Relaxed structures from a DFT study of the Rh adatom on Rh/Si-terminated MnP-type RhSi(010)

They can include metastable forms and reference structures, such as a clean host or a free molecule. Learned potentials proposed many of the starting structures, and made any amorphous part.

The clean face (12 Rh and 12 Si atoms), relaxed in r2SCAN with the first 8 atoms held:
24
Lattice="5.5444 0 0 0 6.3786 0 0 0 23" pbc="T T F"
Si 3.791 0.363 6.5
Si 1.019 2.826 6.5
Rh 2.784 4.481 6.5
Rh 0.011 5.087 6.5
Rh 5.533 1.292 8.045
Rh 2.761 1.897 8.045
Si 4.525 3.552 8.045
Si 1.753 6.016 8.045
Si 3.797 0.354 9.606
Si 1.025 2.835 9.606
Rh 2.793 4.481 9.581
Rh 0.021 5.087 9.581
Rh 5.526 1.278 11.112
Rh 2.754 1.911 11.112
Si 4.523 3.562 11.137
Si 1.751 6.005 11.137
Si 3.806 0.365 12.721
Si 1.034 2.824 12.721
Rh 2.786 4.508 12.76
Rh 0.014 5.059 12.76
Rh 5.467 1.311 14.072
Rh 2.695 1.878 14.072
Si 4.495 3.422 14.122
Si 1.723 6.146 14.122

A slab (48 Rh and 48 Si atoms), relaxed in r2SCAN with the first 32 atoms held:
96
Lattice="11.0889 6.3786 0 0 12.7571 0 0 0 23" pbc="T T F"
Si 1.019 2.826 6.5
Rh 2.784 4.481 6.5
Rh 0.011 5.087 6.5
Rh 5.556 5.087 6.5
Si 3.791 6.741 6.5
Si 9.336 6.741 6.5
Si 1.019 9.205 6.5
Si 6.563 9.205 6.5
Rh 2.784 10.86 6.5
Rh 8.328 10.86 6.5
Rh 0.011 11.465 6.5
Rh 5.556 11.465 6.5
Si 3.791 13.12 6.5
Si 9.336 13.12 6.5
Si 6.563 15.584 6.5
Rh 8.328 17.238 6.5
Rh 2.761 1.897 8.045
Si 4.525 3.552 8.045
Si 1.753 6.016 8.045
Si 7.298 6.016 8.045
Rh 5.533 7.671 8.045
Rh 11.077 7.67 8.045
Rh 2.761 8.276 8.045
Rh 8.305 8.276 8.045
Si 4.525 9.931 8.045
Si 10.07 9.931 8.045
Si 1.753 12.394 8.045
Si 7.298 12.394 8.045
Rh 5.533 14.049 8.045
Rh 11.077 14.049 8.045
Rh 8.305 14.655 8.045
Si 10.07 16.309 8.045
Si 1.023 2.835 9.607
Rh 2.792 4.481 9.582
Rh 0.02 5.087 9.582
Rh 5.565 5.087 9.582
Si 3.796 6.733 9.607
Si 9.34 6.733 9.607
Si 1.023 9.214 9.607
Si 6.568 9.214 9.607
Rh 2.792 10.859 9.582
Rh 8.337 10.859 9.582
Rh 0.02 11.466 9.582
Rh 5.565 11.466 9.582
Si 3.796 13.111 9.607
Si 9.34 13.111 9.607
Si 6.568 15.592 9.607
Rh 8.337 17.238 9.582
Rh 2.752 1.912 11.115
Si 4.521 3.564 11.139
Si 1.749 6.004 11.139
Si 7.293 6.004 11.139
Rh 5.524 7.656 11.115
Rh 11.069 7.656 11.115
Rh 2.752 8.29 11.115
Rh 8.296 8.29 11.115
Si 4.521 9.942 11.139
Si 10.066 9.942 11.139
Si 1.749 12.383 11.139
Si 7.293 12.383 11.139
Rh 5.524 14.035 11.115
Rh 11.069 14.035 11.115
Rh 8.296 14.669 11.115
Si 10.066 16.321 11.139
Si 1.031 2.824 12.721
Si 3.803 6.744 12.721
Si 9.348 6.744 12.721
Si 1.031 9.203 12.721
Si 6.575 9.203 12.721
Si 3.803 13.122 12.721
Si 9.348 13.122 12.721
Si 6.575 15.581 12.721
Rh 2.783 4.509 12.765
Rh 0.011 5.059 12.765
Rh 5.555 5.059 12.765
Rh 2.783 10.888 12.765
Rh 8.328 10.888 12.765
Rh 0.011 11.437 12.765
Rh 5.555 11.437 12.765
Rh 8.328 17.267 12.765
Rh 2.691 1.878 14.075
Si 4.492 3.422 14.127
Si 1.72 6.146 14.127
Si 7.264 6.146 14.127
Rh 5.464 7.69 14.075
Rh 11.008 7.69 14.075
Rh 2.691 8.257 14.075
Rh 8.236 8.257 14.075
Si 4.492 9.8 14.127
Si 10.037 9.8 14.127
Si 1.72 12.525 14.127
Si 7.264 12.525 14.127
Rh 5.464 14.068 14.075
Rh 11.008 14.068 14.075
Rh 8.236 14.635 14.075
Si 10.037 16.179 14.127

A slab (49 Rh and 48 Si atoms), relaxed in r2SCAN with the first 32 atoms held:
97
Lattice="11.0889 6.3786 0 0 12.7571 0 0 0 23" pbc="T T F"
Si 1.019 2.826 6.5
Rh 2.784 4.481 6.5
Rh 0.011 5.087 6.5
Rh 5.556 5.087 6.5
Si 3.791 6.741 6.5
Si 9.336 6.741 6.5
Si 1.019 9.205 6.5
Si 6.563 9.205 6.5
Rh 2.784 10.86 6.5
Rh 8.328 10.86 6.5
Rh 0.011 11.465 6.5
Rh 5.556 11.465 6.5
Si 3.791 13.12 6.5
Si 9.336 13.12 6.5
Si 6.563 15.584 6.5
Rh 8.328 17.238 6.5
Rh 2.761 1.897 8.045
Si 4.525 3.552 8.045
Si 1.753 6.016 8.045
Si 7.298 6.016 8.045
Rh 5.533 7.671 8.045
Rh 11.077 7.67 8.045
Rh 2.761 8.276 8.045
Rh 8.305 8.276 8.045
Si 4.525 9.931 8.045
Si 10.07 9.931 8.045
Si 1.753 12.394 8.045
Si 7.298 12.394 8.045
Rh 5.533 14.049 8.045
Rh 11.077 14.049 8.045
Rh 8.305 14.655 8.045
Si 10.07 16.309 8.045
Si 1.018 2.836 9.601
Rh 2.789 4.485 9.597
Rh 0.016 5.091 9.591
Rh 5.569 5.086 9.594
Si 3.799 6.737 9.602
Si 9.344 6.733 9.603
Si 1.023 9.216 9.607
Si 6.567 9.22 9.606
Rh 2.793 10.852 9.571
Rh 8.336 10.86 9.586
Rh 0.024 11.466 9.579
Rh 5.566 11.466 9.579
Si 3.799 13.098 9.6
Si 9.338 13.116 9.611
Si 6.579 15.588 9.6
Rh 8.343 17.238 9.576
Rh 2.752 1.882 11.091
Si 4.535 3.522 11.118
Si 1.727 6.022 11.138
Si 7.307 6.009 11.128
Rh 5.525 7.668 11.111
Rh 11.07 7.653 11.113
Rh 2.751 8.29 11.12
Rh 8.297 8.287 11.111
Si 10.057 9.941 11.141
Si 4.52 9.954 11.144
Si 1.758 12.369 11.143
Si 7.291 12.383 11.142
Rh 5.529 14.037 11.106
Rh 11.067 14.05 11.117
Rh 8.299 14.674 11.117
Si 10.076 16.326 11.146
Rh 2.819 4.439 12.564
Si 1.034 2.825 12.691
Rh 5.597 5.074 12.661
Si 3.811 6.736 12.69
Si 9.352 6.736 12.719
Si 6.563 9.2 12.72
Si 3.799 13.143 12.73
Si 9.337 13.127 12.722
Si 6.566 15.602 12.732
Rh 0.015 5.076 12.755
Si 1.045 9.201 12.756
Rh 2.779 10.9 12.804
Rh 8.318 10.894 12.776
Rh 0.02 11.444 12.776
Rh 5.545 11.437 12.791
Rh 8.344 17.262 12.761
Rh 2.689 1.921 14.085
Si 7.27 6.123 14.147
Rh 5.466 7.647 14.133
Rh 11.005 7.711 14.073
Rh 2.721 8.23 14.077
Rh 8.224 8.248 14.054
Si 4.49 9.776 14.113
Si 10.028 9.81 14.114
Si 7.239 12.548 14.124
Si 1.716 12.557 14.131
Rh 5.455 14.102 14.065
Rh 10.998 14.059 14.073
Rh 8.236 14.647 14.078
Si 10.041 16.185 14.137
Si 4.524 3.482 14.299
Si 1.639 6.073 14.265
Rh 3.776 5.601 14.836

A slab (49 Rh and 48 Si atoms), relaxed in r2SCAN with the first 32 atoms held:
97
Lattice="11.0889 6.3786 0 0 12.7571 0 0 0 23" pbc="T T F"
Si 1.019 2.826 6.5
Rh 2.784 4.481 6.5
Rh 0.011 5.087 6.5
Rh 5.556 5.087 6.5
Si 3.791 6.741 6.5
Si 9.336 6.741 6.5
Si 1.019 9.205 6.5
Si 6.563 9.205 6.5
Rh 2.784 10.86 6.5
Rh 8.328 10.86 6.5
Rh 0.011 11.465 6.5
Rh 5.556 11.465 6.5
Si 3.791 13.12 6.5
Si 9.336 13.12 6.5
Si 6.563 15.584 6.5
Rh 8.328 17.238 6.5
Rh 2.761 1.897 8.045
Si 4.525 3.552 8.045
Si 1.753 6.016 8.045
Si 7.298 6.016 8.045
Rh 5.533 7.671 8.045
Rh 11.077 7.67 8.045
Rh 2.761 8.276 8.045
Rh 8.305 8.276 8.045
Si 4.525 9.931 8.045
Si 10.07 9.931 8.045
Si 1.753 12.394 8.045
Si 7.298 12.394 8.045
Rh 5.533 14.049 8.045
Rh 11.077 14.049 8.045
Rh 8.305 14.655 8.045
Si 10.07 16.309 8.045
Si 1.019 2.837 9.606
Rh 2.795 4.481 9.62
Rh 0.018 5.093 9.578
Rh 5.572 5.086 9.584
Si 3.802 6.733 9.602
Si 9.34 6.736 9.607
Si 1.021 9.217 9.603
Si 6.571 9.215 9.607
Rh 2.794 10.854 9.575
Rh 8.337 10.861 9.584
Rh 0.021 11.468 9.58
Rh 5.567 11.463 9.581
Si 3.801 13.102 9.6
Si 9.334 13.114 9.609
Si 6.576 15.591 9.603
Rh 8.342 17.24 9.582
Rh 2.749 1.884 11.098
Si 4.537 3.537 11.132
Si 1.716 6.034 11.13
Si 7.305 6.01 11.139
Rh 5.526 7.66 11.11
Rh 11.066 7.655 11.118
Rh 2.748 8.285 11.104
Rh 8.298 8.294 11.119
Si 4.525 9.94 11.137
Si 10.058 9.954 11.143
Si 1.748 12.375 11.133
Si 7.298 12.382 11.146
Rh 5.528 14.036 11.11
Rh 11.059 14.047 11.114
Rh 8.294 14.672 11.119
Si 10.064 16.327 11.142
Rh 2.79 4.484 12.601
Si 1.016 2.825 12.697
Rh 5.564 5.062 12.73
Si 3.792 6.722 12.7
Si 9.359 6.755 12.734
Si 1.033 9.194 12.729
Si 6.578 9.202 12.725
Rh 2.789 10.864 12.746
Si 3.809 13.11 12.706
Si 9.345 13.126 12.73
Si 6.555 15.604 12.734
Rh 0.013 5.059 12.767
Rh 8.321 10.897 12.791
Rh 0.019 11.446 12.762
Rh 5.553 11.444 12.772
Rh 8.339 17.27 12.768
Rh 2.679 1.885 14.042
Si 7.266 6.146 14.122
Rh 5.458 7.672 14.06
Rh 11.015 7.71 14.105
Rh 2.697 8.225 14.056
Rh 8.236 8.261 14.085
Si 4.479 9.784 14.111
Si 10.035 9.817 14.143
Si 1.744 12.537 14.1
Si 7.225 12.566 14.117
Rh 11.02 14.046 14.078
Rh 5.43 14.127 14.077
Rh 8.231 14.652 14.075
Si 10.052 16.168 14.129
Si 4.471 3.557 14.291
Si 1.764 6.077 14.261
Rh 2.522 4.211 15.31
